Relaxed structures: Pm-3m HfRu(111) on Fm-3m CdF2(111)

3 cells of HfRu(111) on 4 of CdF2(111), with [11-2] along [10-1]; the film is strained by −3.5% and −3.5% in the plane and +4.0% along its normal. The learned potential PET-MAD placed the film on the substrate, for up to three pairs of terminations. DFT then relaxed up to 6 Å on each side of the interface, with the rest of the substrate held and the rest of the film rigid, and the same atoms of each slab alone.

The interface (24 Cd, 48 F, 21 Hf and 21 Ru atoms), relaxed in r2SCAN+rVV10:
114
Lattice="7.6063 0 0 -3.8031 6.5872 0 0 0 46.08" pbc="T T F"
F 0.002 0.004 6.927
F 3.805 0.004 6.927
F -1.9 3.297 6.927
F 1.903 3.297 6.927
Cd 1.905 1.1 7.705
Cd 5.708 1.1 7.705
Cd 0.004 4.394 7.705
Cd 3.807 4.394 7.705
F 0.002 2.197 8.501
F 3.805 2.197 8.501
F -1.899 5.491 8.501
F 1.904 5.491 8.501
F 1.903 1.099 10.044
F 5.706 1.099 10.044
F 0.001 4.393 10.044
F 3.804 4.393 10.044
Cd 0.001 2.196 10.807
Cd 3.804 2.196 10.807
Cd -1.901 5.489 10.807
Cd 1.902 5.489 10.807
F 0 0 11.59
F 3.803 0 11.59
F -1.902 3.293 11.59
F 1.901 3.293 11.59
F 0 2.196 13.129
F 3.803 2.196 13.129
F -1.902 5.489 13.129
F 1.902 5.489 13.129
Cd 0 0 13.905
Cd 3.803 0 13.905
Cd -1.902 3.294 13.905
Cd 1.902 3.294 13.905
F 1.902 1.098 14.681
F 5.705 1.098 14.681
F 0 4.391 14.681
F 3.803 4.391 14.681
F 0 0 16.234
F 3.803 0 16.234
F -1.902 3.294 16.234
F 1.902 3.294 16.234
Cd 1.902 1.098 17.01
Cd 5.705 1.098 17.01
Cd 0 4.391 17.01
Cd 3.803 4.391 17.01
F 0 2.196 17.786
F 3.803 2.196 17.786
F -1.902 5.489 17.786
F 1.902 5.489 17.786
F 1.889 1.095 19.302
F 5.745 1.062 19.361
F 0.059 4.38 19.377
F 3.731 4.439 19.396
Cd -0.063 2.23 20.1
Cd 3.828 2.158 20.07
Cd -1.864 5.515 20.088
Cd 1.897 5.498 20.2
F 5.63 3.352 20.816
F 3.806 0.016 20.864
F 0.116 0.115 20.991
F 1.894 3.092 20.961
F 2.306 5.231 22.482
F -0.425 2.445 22.939
F 2.04 0.759 23
Cd 1.84 3.129 23.147
Cd -0.11 0.192 23.222
F 3.851 2.612 24.024
F 5.815 0.48 24.776
F -2.871 5.379 24.755
Cd -1.588 2.95 24.916
Cd 2.982 0.68 25.024
F 0.881 1.799 25.007
F 1.247 4.255 24.985
Hf 1.284 3.048 26.639
Hf 5.383 0.511 26.78
Hf -2.559 5.197 26.762
Ru -1.162 2.916 27.749
Ru 2.689 0.677 27.77
Ru 2.68 5.104 27.994
Hf 3.922 2.862 28.604
Hf 0.169 0.761 28.724
Hf 0.091 5.099 28.705
Ru 5.205 0.72 29.727
Ru 1.387 2.9 29.722
Ru -2.398 5.102 29.732
Hf 2.675 0.718 30.661
Hf -1.156 2.909 30.655
Hf 2.671 5.094 30.655
Ru 3.93 2.905 31.646
Ru 0.131 0.711 31.655
Ru 0.13 5.101 31.65
Hf 5.2 0.71 32.597
Hf 1.397 2.906 32.597
Hf -2.407 5.101 32.597
Ru 2.664 0.71 33.563
Ru -1.139 2.906 33.563
Ru 2.664 5.101 33.563
Hf 0.129 0.709 34.55
Hf 3.932 2.905 34.55
Hf 0.129 5.101 34.55
Ru 5.199 0.708 35.486
Ru 1.396 2.904 35.486
Ru -2.407 5.099 35.486
Hf 2.665 0.708 36.505
Hf -1.138 2.904 36.505
Hf 2.665 5.099 36.505
Ru 0.129 0.705 37.361
Ru 3.932 2.901 37.361
Ru 0.129 5.097 37.361
Hf 5.201 0.705 38.439
Hf 1.397 2.9 38.439
Hf -2.406 5.096 38.439
Ru 2.665 0.7 39.112
Ru -1.138 2.896 39.112
Ru 2.665 5.091 39.112

The strained slab of Pm-3m HfRu(111) alone (21 Hf and 21 Ru atoms), relaxed in r2SCAN+rVV10:
42
Lattice="7.6063 0 0 -3.8031 6.5872 0 0 0 25.6" pbc="T T F"
Hf 5.206 0.729 6.705
Hf 1.403 2.925 6.705
Hf -2.4 5.121 6.705
Ru 2.67 0.727 7.694
Ru -1.133 2.923 7.694
Ru 2.67 5.119 7.694
Hf 0.134 0.727 8.504
Hf 3.937 2.922 8.504
Hf 0.134 5.118 8.504
Ru 5.203 0.724 9.526
Ru 1.4 2.92 9.526
Ru -2.403 5.116 9.526
Hf 2.667 0.725 10.481
Hf -1.136 2.92 10.481
Hf 2.667 5.116 10.481
Ru 0.132 0.724 11.477
Ru 3.935 2.92 11.477
Ru 0.132 5.116 11.477
Hf 5.202 0.724 12.423
Hf 1.399 2.92 12.423
Hf -2.405 5.115 12.423
Ru 2.666 0.724 13.389
Ru -1.137 2.92 13.389
Ru 2.666 5.115 13.389
Hf 0.131 0.723 14.377
Hf 3.934 2.919 14.377
Hf 0.131 5.114 14.377
Ru 5.202 0.722 15.313
Ru 1.399 2.918 15.313
Ru -2.405 5.113 15.313
Hf 2.667 0.722 16.331
Hf -1.136 2.917 16.331
Hf 2.667 5.113 16.331
Ru 0.131 0.719 17.187
Ru 3.934 2.915 17.187
Ru 0.131 5.111 17.187
Hf 5.203 0.719 18.265
Hf 1.4 2.914 18.265
Hf -2.404 5.11 18.265
Ru 2.667 0.714 18.939
Ru -1.136 2.91 18.939
Ru 2.667 5.106 18.939

The interface (24 Cd, 48 F, 21 Hf and 21 Ru atoms), relaxed in r2SCAN+rVV10:
114
Lattice="7.6063 0 0 -3.8031 6.5872 0 0 0 44.8" pbc="T T F"
F 0.002 0.004 6.785
F 3.805 0.004 6.785
F -1.9 3.297 6.785
F 1.903 3.297 6.785
Cd 1.905 1.1 7.563
Cd 5.708 1.1 7.563
Cd 0.004 4.394 7.563
Cd 3.807 4.394 7.563
F 0.002 2.197 8.358
F 3.805 2.197 8.358
F -1.899 5.491 8.358
F 1.904 5.491 8.358
F 1.903 1.099 9.902
F 5.706 1.099 9.902
F 0.001 4.393 9.902
F 3.804 4.393 9.902
Cd 0.001 2.196 10.665
Cd 3.804 2.196 10.665
Cd -1.901 5.489 10.665
Cd 1.902 5.489 10.665
F 0 0 11.447
F 3.803 0 11.447
F -1.902 3.293 11.447
F 1.901 3.293 11.447
F 0 2.196 12.986
F 3.803 2.196 12.986
F -1.902 5.489 12.986
F 1.902 5.489 12.986
Cd 0 0 13.763
Cd 3.803 0 13.763
Cd -1.902 3.294 13.763
Cd 1.902 3.294 13.763
F 1.902 1.098 14.539
F 5.705 1.098 14.539
F 0 4.391 14.539
F 3.803 4.391 14.539
F 0 0 16.091
F 3.803 0 16.091
F -1.902 3.294 16.091
F 1.902 3.294 16.091
Cd 1.902 1.098 16.868
Cd 5.705 1.098 16.868
Cd 0 4.391 16.868
Cd 3.803 4.391 16.868
F 0 2.196 17.644
F 3.803 2.196 17.644
F -1.902 5.489 17.644
F 1.902 5.489 17.644
F 1.906 1.12 19.215
F 5.695 1.137 19.23
F 0.001 4.364 19.18
F 3.807 4.376 19.21
Cd -1.914 5.475 19.94
Cd 1.901 5.454 19.923
Cd 3.809 2.197 19.962
Cd -0.001 2.261 19.989
F -0.012 0.056 20.642
F -0.012 6.489 20.679
F 1.921 3.285 20.839
F -1.89 3.362 20.883
F 3.841 2.004 22.242
F 1.939 5.513 22.259
F -2.004 5.636 22.367
F 0.027 2.309 22.473
Cd -0.076 0.203 22.841
Cd 0.037 6.489 22.931
Cd 2.13 3.256 23.23
Cd 5.521 3.422 23.297
F 5.625 0.578 24.338
F 2.353 0.927 24.351
F -0.196 4.802 24.415
F 3.533 5.492 24.568
Ru 5.093 2.179 25.728
Ru 1.492 4.211 25.756
Ru -2.447 6.244 25.843
Hf 2.642 1.994 26.288
Hf 2.592 6.447 26.328
Hf -1.122 4.211 26.352
Ru 0.111 2.016 27.466
Ru 3.905 4.216 27.545
Ru 0.103 6.421 27.542
Hf 5.164 2.037 28.349
Hf 1.389 4.212 28.357
Hf -2.44 6.409 28.379
Ru 2.632 2.021 29.384
Ru -1.156 4.212 29.381
Ru 2.634 6.423 29.372
Hf 0.099 2.023 30.291
Hf 3.904 4.216 30.285
Hf 0.105 6.415 30.289
Ru 5.172 2.023 31.283
Ru 1.369 4.218 31.283
Ru -2.434 6.414 31.283
Hf 2.637 2.023 32.249
Hf -1.167 4.218 32.249
Hf 2.637 6.414 32.249
Ru 0.101 2.021 33.216
Ru 3.904 4.217 33.216
Ru 0.101 6.413 33.216
Hf 5.172 2.021 34.197
Hf 1.369 4.217 34.197
Hf -2.434 6.413 34.197
Ru 2.637 2.019 35.163
Ru -1.167 4.215 35.163
Ru 2.637 6.411 35.163
Hf 0.103 2.021 36.194
Hf 3.906 4.216 36.194
Hf 0.103 6.412 36.194
Ru 5.173 2.018 37.02
Ru 1.37 4.214 37.02
Ru -2.434 6.41 37.02
Hf 2.64 2.02 38.011
Hf -1.163 4.216 38.011
Hf 2.64 6.412 38.011

The strained slab of Pm-3m HfRu(111) alone (21 Hf and 21 Ru atoms), relaxed in r2SCAN+rVV10:
42
Lattice="7.6063 0 0 -3.8031 6.5872 0 0 0 25.6" pbc="T T F"
Ru 5.163 2.046 6.694
Ru 1.363 4.24 6.694
Ru -2.444 6.434 6.694
Hf 2.63 2.045 7.377
Hf -1.172 4.242 7.377
Hf 2.63 6.438 7.377
Ru 0.095 2.046 8.403
Ru 3.898 4.242 8.403
Ru 0.095 6.437 8.403
Hf 5.166 2.046 9.288
Hf 1.363 4.242 9.288
Hf -2.44 6.437 9.288
Ru 2.63 2.045 10.294
Ru -1.173 4.24 10.294
Ru 2.63 6.436 10.294
Hf 0.095 2.045 11.234
Hf 3.898 4.24 11.234
Hf 0.095 6.436 11.234
Ru 5.167 2.044 12.211
Ru 1.363 4.24 12.211
Ru -2.44 6.436 12.211
Hf 2.631 2.044 13.178
Hf -1.172 4.24 13.178
Hf 2.631 6.436 13.178
Ru 0.096 2.043 14.144
Ru 3.899 4.239 14.144
Ru 0.096 6.434 14.144
Hf 5.167 2.043 15.125
Hf 1.364 4.239 15.125
Hf -2.439 6.434 15.125
Ru 2.631 2.041 16.091
Ru -1.172 4.236 16.091
Ru 2.631 6.432 16.091
Hf 0.098 2.042 17.122
Hf 3.901 4.238 17.122
Hf 0.098 6.434 17.122
Ru 5.167 2.04 17.948
Ru 1.364 4.236 17.948
Ru -2.439 6.431 17.948
Hf 2.635 2.042 18.939
Hf -1.169 4.238 18.939
Hf 2.635 6.434 18.939
